Relaxed structures: P63/mmc Hf(10-11) on P63/mmc InGaO3(10-10)

2 cells of Hf(10-11) on 1 of InGaO3(10-10), with [1-210] along [1-210]; the film is strained by +5.0% and +4.4% in the plane and −3.1% along its normal. The learned potential PET-MAD placed the film on the substrate, for up to three pairs of terminations. DFT then relaxed up to 6 Å on each side of the interface, with the rest of the substrate held and the rest of the film rigid, and the same atoms of each slab alone.

The strained slab of P63/mmc Hf(10-11) alone (Hf20), relaxed in r2SCAN+rVV10:
20
Lattice="3.3215 0 0 0 12.0271 0 0 0 23.04" pbc="T T F"
Hf 1.667 3.382 6.733
Hf 0.006 9.395 6.732
Hf 0.004 0.742 7.184
Hf 1.665 6.754 7.186
Hf 0.007 4.746 8.932
Hf 1.667 10.764 8.931
Hf 1.667 2.069 9.419
Hf 0.006 8.084 9.419
Hf 0.005 0.193 11.294
Hf 1.666 6.206 11.294
Hf 0.009 3.46 11.74
Hf 1.669 9.474 11.74
Hf 1.666 1.566 13.627
Hf 0.005 7.58 13.627
Hf 1.673 4.904 14.156
Hf 0.013 10.917 14.156
Hf 0.007 2.852 15.87
Hf 1.667 8.865 15.87
Hf 1.671 0.211 16.317
Hf 0.01 6.225 16.317
